Relaxed surfaces of GaFe3Si2 (P-3m1)

Miller indices refer to the conventional cell with roughly a = 3.9 Å, c = 4.8 Å. A slab's termination, or an adsorbate's site, needn't be the most stable one. Unless it was free, the lattice is the bulk crystal's, which may come from another functional.

A (10-12) slab (15 Fe, 5 Ga and 10 Si atoms), relaxed in r2SCAN:
30
Lattice="3.9049 0 0 0 8.3034 0 0 0 22.0772" pbc="T T F"
Ga 0 2.82 6.834
Si 0 0.034 7.14
Fe 1.952 1.398 7.138
Si 0 5.568 7.136
Fe 1.952 6.92 7.148
Fe 1.952 4.249 7.182
Si 1.952 2.808 9.022
Ga 1.952 0.044 9.081
Fe 0 1.478 9.126
Fe 0 4.171 9.092
Si 1.952 5.574 9.085
Fe 0 6.935 9.075
Si 0 0.058 11.028
Fe 1.952 1.436 11.039
Si 0 2.815 11.049
Fe 1.952 4.167 10.993
Ga 0 5.588 11.039
Fe 1.952 7.01 11.084
Fe 0 1.395 12.951
Ga 1.952 2.829 12.996
Fe 0 4.242 13.002
Si 1.952 5.603 12.992
Fe 0 7.005 12.985
Si 1.952 0.065 13.055
Fe 1.952 1.475 14.939
Si 0 2.839 14.937
Fe 1.952 4.257 14.929
Si 0 5.608 14.941
Fe 1.952 6.927 14.896
Ga 0 0.053 15.243

A (10-12) slab with H added as an adsorbate (30 Fe, 10 Ga, 1 H and 20 Si atoms), relaxed in r2SCAN with the first 36 atoms held:
61
Lattice="7.8099 0 0 0 8.3034 0 0 0 22.0772" pbc="T T F"
Ga 0 2.82 5.584
Ga 3.905 2.82 5.584
Si 0 0.034 5.89
Si 3.905 0.034 5.89
Fe 1.952 1.398 5.888
Fe 5.857 1.398 5.888
Fe 1.952 4.249 5.932
Fe 5.857 4.249 5.932
Si 0 5.568 5.886
Si 3.905 5.568 5.886
Fe 1.952 6.92 5.898
Fe 5.857 6.92 5.898
Ga 1.952 0.044 7.831
Ga 5.857 0.044 7.831
Si 1.952 2.808 7.772
Si 5.857 2.808 7.772
Fe 0 4.171 7.842
Fe 3.905 4.171 7.842
Si 1.952 5.574 7.835
Si 5.857 5.574 7.835
Fe 0 6.935 7.825
Fe 3.905 6.935 7.825
Fe 0 1.478 7.876
Fe 3.905 1.478 7.876
Fe 1.952 4.167 9.743
Fe 5.857 4.167 9.743
Si 0 0.058 9.778
Si 3.905 0.058 9.778
Fe 1.952 1.436 9.789
Fe 5.857 1.436 9.789
Si 0 2.815 9.799
Si 3.905 2.815 9.799
Ga 0 5.588 9.789
Ga 3.905 5.588 9.789
Fe 1.952 7.01 9.834
Fe 5.857 7.01 9.834
Fe 3.908 1.395 11.703
Fe 7.807 1.395 11.703
Ga 1.952 2.822 11.749
Ga 5.857 2.834 11.741
Si 1.952 5.605 11.74
Si 5.857 5.597 11.735
Fe 0.001 7.005 11.74
Fe 3.904 7.005 11.74
Si 1.952 0.065 11.783
Si 5.857 0.064 11.794
Fe 0.004 4.243 11.759
Fe 3.901 4.243 11.759
Fe 5.857 6.896 13.639
Fe 1.952 1.435 13.706
Fe 5.857 1.507 13.685
Si 0.01 2.841 13.703
Si 3.895 2.841 13.703
Fe 1.952 4.257 13.677
Fe 5.857 4.26 13.68
Si 0.012 5.611 13.712
Si 3.893 5.611 13.712
Fe 1.952 6.962 13.663
Ga 3.972 0.054 13.955
Ga 7.743 0.054 13.955
H 1.952 0.06 14.681

A (10-12) slab with H added as an adsorbate (30 Fe, 10 Ga, 1 H and 20 Si atoms), relaxed in r2SCAN with the first 36 atoms held:
61
Lattice="7.8099 0 0 0 8.3034 0 0 0 22.0772" pbc="T T F"
Ga 0 2.82 5.584
Ga 3.905 2.82 5.584
Si 0 0.034 5.89
Si 3.905 0.034 5.89
Fe 1.952 1.398 5.888
Fe 5.857 1.398 5.888
Fe 1.952 4.249 5.932
Fe 5.857 4.249 5.932
Si 0 5.568 5.886
Si 3.905 5.568 5.886
Fe 1.952 6.92 5.898
Fe 5.857 6.92 5.898
Ga 1.952 0.044 7.831
Ga 5.857 0.044 7.831
Si 1.952 2.808 7.772
Si 5.857 2.808 7.772
Fe 0 4.171 7.842
Fe 3.905 4.171 7.842
Si 1.952 5.574 7.835
Si 5.857 5.574 7.835
Fe 0 6.935 7.825
Fe 3.905 6.935 7.825
Fe 0 1.478 7.876
Fe 3.905 1.478 7.876
Fe 1.952 4.167 9.743
Fe 5.857 4.167 9.743
Si 0 0.058 9.778
Si 3.905 0.058 9.778
Fe 1.952 1.436 9.789
Fe 5.857 1.436 9.789
Si 0 2.815 9.799
Si 3.905 2.815 9.799
Ga 0 5.588 9.789
Ga 3.905 5.588 9.789
Fe 1.952 7.01 9.834
Fe 5.857 7.01 9.834
Fe 0.004 1.393 11.703
Fe 3.901 1.393 11.703
Ga 1.953 2.834 11.744
Ga 5.858 2.832 11.742
Si 1.953 5.599 11.745
Si 5.858 5.603 11.745
Fe 0 7.001 11.736
Fe 3.905 7.001 11.736
Si 1.953 0.047 11.803
Si 5.858 0.058 11.8
Fe 0.002 4.243 11.755
Fe 3.904 4.243 11.755
Fe 1.953 6.916 13.633
Fe 1.953 1.474 13.707
Fe 5.858 1.471 13.667
Si 0.002 2.825 13.692
Si 3.903 2.826 13.692
Fe 1.953 4.259 13.679
Fe 5.858 4.252 13.682
Si 3.916 5.613 13.702
Si 7.799 5.613 13.702
Fe 5.858 6.939 13.652
Ga 0.007 0.072 14.014
Ga 3.898 0.072 14.014
H 1.946 1.386 15.212

A (10-12) slab with S added as an adsorbate (30 Fe, 10 Ga, 1 S and 20 Si atoms), relaxed in r2SCAN with the first 36 atoms held:
61
Lattice="7.8099 0 0 0 8.3034 0 0 0 22.0772" pbc="T T F"
Ga 0 2.82 5.584
Ga 3.905 2.82 5.584
Si 0 0.034 5.89
Si 3.905 0.034 5.89
Fe 1.952 1.398 5.888
Fe 5.857 1.398 5.888
Fe 1.952 4.249 5.932
Fe 5.857 4.249 5.932
Si 0 5.568 5.886
Si 3.905 5.568 5.886
Fe 1.952 6.92 5.898
Fe 5.857 6.92 5.898
Ga 1.952 0.044 7.831
Ga 5.857 0.044 7.831
Si 1.952 2.808 7.772
Si 5.857 2.808 7.772
Fe 0 4.171 7.842
Fe 3.905 4.171 7.842
Si 1.952 5.574 7.835
Si 5.857 5.574 7.835
Fe 0 6.935 7.825
Fe 3.905 6.935 7.825
Fe 0 1.478 7.876
Fe 3.905 1.478 7.876
Fe 1.952 4.167 9.743
Fe 5.857 4.167 9.743
Si 0 0.058 9.778
Si 3.905 0.058 9.778
Fe 1.952 1.436 9.789
Fe 5.857 1.436 9.789
Si 0 2.815 9.799
Si 3.905 2.815 9.799
Ga 0 5.588 9.789
Ga 3.905 5.588 9.789
Fe 1.952 7.01 9.834
Fe 5.857 7.01 9.834
Fe 3.915 1.389 11.696
Fe 7.798 1.409 11.732
Ga 1.961 2.828 11.723
Fe 3.911 4.258 11.744
Si 1.948 5.611 11.735
Si 5.855 5.612 11.723
Fe 0 7.002 11.735
Fe 3.906 7.01 11.736
Si 1.948 0.058 11.782
Si 5.858 0.058 11.797
Ga 5.849 2.831 11.771
Fe 7.792 4.229 11.799
Si 3.834 2.835 13.608
Fe 1.938 6.941 13.646
Fe 5.867 6.914 13.63
Fe 1.995 1.424 13.659
Si 0.171 2.822 13.702
Fe 1.989 4.283 13.655
Si 0.005 5.609 13.702
Si 3.896 5.648 13.697
Fe 5.801 1.515 13.761
Fe 5.774 4.262 13.75
Ga 3.925 0.022 14.017
Ga 7.793 0.063 13.992
S 6.526 2.904 15.331

A (10-12) slab with S added as an adsorbate (30 Fe, 10 Ga, 1 S and 20 Si atoms), relaxed in r2SCAN with the first 36 atoms held:
61
Lattice="7.8099 0 0 0 8.3034 0 0 0 22.0772" pbc="T T F"
Ga 0 2.82 5.584
Ga 3.905 2.82 5.584
Si 0 0.034 5.89
Si 3.905 0.034 5.89
Fe 1.952 1.398 5.888
Fe 5.857 1.398 5.888
Fe 1.952 4.249 5.932
Fe 5.857 4.249 5.932
Si 0 5.568 5.886
Si 3.905 5.568 5.886
Fe 1.952 6.92 5.898
Fe 5.857 6.92 5.898
Ga 1.952 0.044 7.831
Ga 5.857 0.044 7.831
Si 1.952 2.808 7.772
Si 5.857 2.808 7.772
Fe 0 4.171 7.842
Fe 3.905 4.171 7.842
Si 1.952 5.574 7.835
Si 5.857 5.574 7.835
Fe 0 6.935 7.825
Fe 3.905 6.935 7.825
Fe 0 1.478 7.876
Fe 3.905 1.478 7.876
Fe 1.952 4.167 9.743
Fe 5.857 4.167 9.743
Si 0 0.058 9.778
Si 3.905 0.058 9.778
Fe 1.952 1.436 9.789
Fe 5.857 1.436 9.789
Si 0 2.815 9.799
Si 3.905 2.815 9.799
Ga 0 5.588 9.789
Ga 3.905 5.588 9.789
Fe 1.952 7.01 9.834
Fe 5.857 7.01 9.834
Fe 0.011 1.393 11.716
Fe 3.894 1.393 11.716
Ga 1.952 2.827 11.744
Ga 5.857 2.833 11.729
Si 1.952 5.58 11.721
Si 5.857 5.593 11.722
Si 1.952 0.062 11.8
Si 5.857 0.061 11.776
Fe 0.002 4.239 11.754
Fe 3.903 4.239 11.754
Fe 0.025 7 11.756
Fe 3.88 7 11.756
Fe 5.857 6.875 13.617
Fe 5.857 1.523 13.666
Si 0 2.86 13.701
Si 3.905 2.86 13.701
Fe 1.952 4.258 13.668
Fe 5.857 4.255 13.675
Si 0.006 5.593 13.708
Si 3.899 5.593 13.708
Fe 1.952 6.962 13.721
Fe 1.952 1.453 13.76
Ga 4.027 0.053 13.957
Ga 7.688 0.053 13.957
S 1.952 0.043 15.407

A (11-20) slab (15 Fe, 5 Ga and 10 Si atoms), relaxed in r2SCAN:
30
Lattice="4.8167 0 0 0 6.7636 0 0 0 21.9499" pbc="T T F"
Ga 0 0 6.756
Fe 2.408 0 7.127
Si 3.244 2.241 7.098
Fe 0.867 2.27 7.09
Si 1.573 4.523 7.098
Fe 3.949 4.494 7.09
Si 1.592 1.124 9.002
Fe 3.981 1.114 9.032
Ga 0 3.382 9.023
Fe 0.836 5.649 9.032
Si 3.225 5.64 9.002
Fe 2.408 3.382 9.067
Ga 0 0 10.975
Fe 2.408 0 10.975
Si 3.235 2.236 10.975
Fe 0.865 2.251 10.975
Si 1.581 4.527 10.975
Fe 3.952 4.513 10.975
Si 1.592 1.124 12.948
Fe 3.981 1.114 12.918
Ga 0 3.382 12.927
Fe 2.408 3.382 12.883
Fe 0.836 5.649 12.918
Si 3.225 5.64 12.948
Fe 2.408 0 14.823
Si 3.244 2.241 14.852
Fe 0.867 2.27 14.86
Si 1.573 4.523 14.852
Fe 3.949 4.494 14.86
Ga 0 0 15.194

A (11-20) slab with H added as an adsorbate (30 Fe, 10 Ga, 1 H and 20 Si atoms), relaxed in r2SCAN with the first 36 atoms held:
61
Lattice="4.8167 6.7636 0 -4.8167 6.7636 0 0 0 21.9499" pbc="T T F"
Ga 0 0 5.506
Ga 0 6.764 5.506
Si -1.573 2.241 5.848
Fe 0.867 2.27 5.84
Fe -0.867 4.494 5.84
Si 1.573 4.523 5.848
Si -1.573 9.004 5.848
Fe 0.867 9.033 5.84
Fe -0.867 11.257 5.84
Si 1.573 11.287 5.848
Fe -2.408 6.764 5.877
Fe 2.408 6.764 5.877
Fe -2.408 3.382 7.817
Ga 0 3.382 7.773
Fe 2.408 3.382 7.817
Fe -3.981 5.649 7.782
Si -1.592 5.64 7.752
Fe 0.836 5.649 7.782
Si 3.225 5.64 7.752
Si -3.225 7.887 7.752
Fe -0.836 7.878 7.782
Si 1.592 7.887 7.752
Fe 3.981 7.878 7.782
Ga 0 10.145 7.773
Ga 0 0 9.725
Si -1.581 2.236 9.725
Fe 0.865 2.251 9.725
Fe -0.865 4.513 9.725
Si 1.581 4.527 9.725
Fe -2.408 6.764 9.725
Ga 0 6.764 9.725
Fe 2.408 6.764 9.725
Si -1.581 9 9.725
Fe 0.865 9.015 9.725
Fe -0.865 11.276 9.725
Si 1.581 11.291 9.725
Fe 2.406 3.38 11.631
Fe 2.404 10.142 11.639
Ga -0.008 3.378 11.672
Si -1.592 5.637 11.69
Si 3.22 5.637 11.685
Fe -3.982 5.654 11.673
Fe 0.832 5.653 11.665
Si -3.212 7.891 11.69
Fe -0.829 7.88 11.669
Si 1.595 7.886 11.704
Fe 3.981 7.872 11.677
Ga -0.004 10.152 11.683
Si -1.57 2.233 13.616
Fe 0.87 2.273 13.602
Fe -0.877 4.498 13.605
Si 1.525 4.503 13.573
Fe 2.431 6.717 13.593
Fe -2.377 6.751 13.565
Si -1.567 9.003 13.609
Fe 0.868 9.037 13.612
Fe -0.913 11.281 13.627
Si 1.56 11.29 13.616
Ga -4.743 6.796 13.904
Ga 0.023 6.762 13.973
H 3.455 5.798 14.654

A (11-20) slab with H added as an adsorbate (30 Fe, 10 Ga, 1 H and 20 Si atoms), relaxed in r2SCAN with the first 36 atoms held:
61
Lattice="4.8167 6.7636 0 -4.8167 6.7636 0 0 0 21.9499" pbc="T T F"
Ga 0 0 5.506
Ga 0 6.764 5.506
Si -1.573 2.241 5.848
Fe 0.867 2.27 5.84
Fe -0.867 4.494 5.84
Si 1.573 4.523 5.848
Si -1.573 9.004 5.848
Fe 0.867 9.033 5.84
Fe -0.867 11.257 5.84
Si 1.573 11.287 5.848
Fe -2.408 6.764 5.877
Fe 2.408 6.764 5.877
Fe -2.408 3.382 7.817
Ga 0 3.382 7.773
Fe 2.408 3.382 7.817
Fe -3.981 5.649 7.782
Si -1.592 5.64 7.752
Fe 0.836 5.649 7.782
Si 3.225 5.64 7.752
Si -3.225 7.887 7.752
Fe -0.836 7.878 7.782
Si 1.592 7.887 7.752
Fe 3.981 7.878 7.782
Ga 0 10.145 7.773
Ga 0 0 9.725
Si -1.581 2.236 9.725
Fe 0.865 2.251 9.725
Fe -0.865 4.513 9.725
Si 1.581 4.527 9.725
Fe -2.408 6.764 9.725
Ga 0 6.764 9.725
Fe 2.408 6.764 9.725
Si -1.581 9 9.725
Fe 0.865 9.015 9.725
Fe -0.865 11.276 9.725
Si 1.581 11.291 9.725
Fe -2.408 3.382 11.64
Fe 2.406 3.381 11.634
Ga -0.001 3.383 11.68
Fe -3.982 5.647 11.667
Si -1.602 5.648 11.693
Si 3.227 5.638 11.695
Fe 0.835 5.653 11.668
Si -3.23 7.89 11.705
Fe -0.839 7.879 11.665
Si 1.593 7.89 11.692
Fe 3.986 7.881 11.667
Ga -0.002 10.144 11.678
Si -1.571 2.253 13.615
Fe 0.87 2.285 13.613
Fe -0.874 4.514 13.629
Si 1.572 4.538 13.603
Fe -2.41 6.766 13.557
Fe 2.414 6.772 13.557
Si -1.567 9.003 13.609
Fe 0.853 9.005 13.606
Fe -0.866 11.258 13.608
Si 1.567 11.263 13.6
Ga 0.001 0.004 13.934
Ga 0.025 6.727 13.972
H -0.647 4.984 15.066

A (11-20) slab with S added as an adsorbate (30 Fe, 10 Ga, 1 S and 20 Si atoms), relaxed in r2SCAN with the first 36 atoms held:
61
Lattice="4.8167 6.7636 0 -4.8167 6.7636 0 0 0 21.9499" pbc="T T F"
Ga 0 0 5.506
Ga 0 6.764 5.506
Si -1.573 2.241 5.848
Fe 0.867 2.27 5.84
Fe -0.867 4.494 5.84
Si 1.573 4.523 5.848
Si -1.573 9.004 5.848
Fe 0.867 9.033 5.84
Fe -0.867 11.257 5.84
Si 1.573 11.287 5.848
Fe -2.408 6.764 5.877
Fe 2.408 6.764 5.877
Fe -2.408 3.382 7.817
Ga 0 3.382 7.773
Fe 2.408 3.382 7.817
Fe -3.981 5.649 7.782
Si -1.592 5.64 7.752
Fe 0.836 5.649 7.782
Si 3.225 5.64 7.752
Si -3.225 7.887 7.752
Fe -0.836 7.878 7.782
Si 1.592 7.887 7.752
Fe 3.981 7.878 7.782
Ga 0 10.145 7.773
Ga 0 0 9.725
Si -1.581 2.236 9.725
Fe 0.865 2.251 9.725
Fe -0.865 4.513 9.725
Si 1.581 4.527 9.725
Fe -2.408 6.764 9.725
Ga 0 6.764 9.725
Fe 2.408 6.764 9.725
Si -1.581 9 9.725
Fe 0.865 9.015 9.725
Fe -0.865 11.276 9.725
Si 1.581 11.291 9.725
Fe 2.402 3.383 11.627
Fe -2.406 3.404 11.673
Ga -0.002 3.383 11.667
Si -1.58 5.65 11.71
Fe 0.836 5.648 11.663
Si 3.225 5.646 11.682
Fe -3.956 5.652 11.71
Si -3.229 7.901 11.688
Fe -0.849 7.874 11.663
Si 1.602 7.886 11.68
Fe 3.983 7.884 11.667
Ga -0.012 10.139 11.657
Si -1.591 2.237 13.611
Fe 0.846 2.269 13.595
Si 1.565 4.523 13.607
Fe -2.344 6.791 13.629
Fe 2.434 6.759 13.563
Si -1.593 9.015 13.586
Fe 0.834 8.983 13.579
Si 1.438 11.178 13.621
Fe -0.903 11.26 13.584
Fe -0.816 4.519 13.654
Ga -4.802 6.759 13.931
Ga 0.073 6.764 13.89
S -2.174 5.259 15.235

A (11-20) slab with S added as an adsorbate (30 Fe, 10 Ga, 1 S and 20 Si atoms), relaxed in r2SCAN with the first 36 atoms held:
61
Lattice="4.8167 6.7636 0 -4.8167 6.7636 0 0 0 21.9499" pbc="T T F"
Ga 0 0 5.506
Ga 0 6.764 5.506
Si -1.573 2.241 5.848
Fe 0.867 2.27 5.84
Fe -0.867 4.494 5.84
Si 1.573 4.523 5.848
Si -1.573 9.004 5.848
Fe 0.867 9.033 5.84
Fe -0.867 11.257 5.84
Si 1.573 11.287 5.848
Fe -2.408 6.764 5.877
Fe 2.408 6.764 5.877
Fe -2.408 3.382 7.817
Ga 0 3.382 7.773
Fe 2.408 3.382 7.817
Fe -3.981 5.649 7.782
Si -1.592 5.64 7.752
Fe 0.836 5.649 7.782
Si 3.225 5.64 7.752
Si -3.225 7.887 7.752
Fe -0.836 7.878 7.782
Si 1.592 7.887 7.752
Fe 3.981 7.878 7.782
Ga 0 10.145 7.773
Ga 0 0 9.725
Si -1.581 2.236 9.725
Fe 0.865 2.251 9.725
Fe -0.865 4.513 9.725
Si 1.581 4.527 9.725
Fe -2.408 6.764 9.725
Ga 0 6.764 9.725
Fe 2.408 6.764 9.725
Si -1.581 9 9.725
Fe 0.865 9.015 9.725
Fe -0.865 11.276 9.725
Si 1.581 11.291 9.725
Fe -2.406 10.147 11.628
Fe 2.406 10.144 11.635
Ga -0.011 3.373 11.657
Si -1.589 5.635 11.678
Si 3.213 5.63 11.713
Fe -4.003 5.651 11.701
Fe 0.841 5.665 11.662
Fe 3.966 7.848 11.716
Si -3.21 7.889 11.687
Fe -0.827 7.88 11.66
Si 1.582 7.901 11.683
Ga -0.001 10.144 11.676
Si 1.511 4.505 13.536
Fe -2.354 6.74 13.547
Si -1.569 2.27 13.619
Fe 0.888 2.301 13.585
Fe -0.849 4.511 13.588
Fe 2.406 6.72 13.647
Si -1.564 8.974 13.602
Fe 0.877 9.035 13.601
Si 1.6 11.274 13.611
Fe -0.924 11.222 13.678
Ga -4.664 6.846 13.983
Ga 0.019 6.765 13.992
S 3.47 5.804 15.352
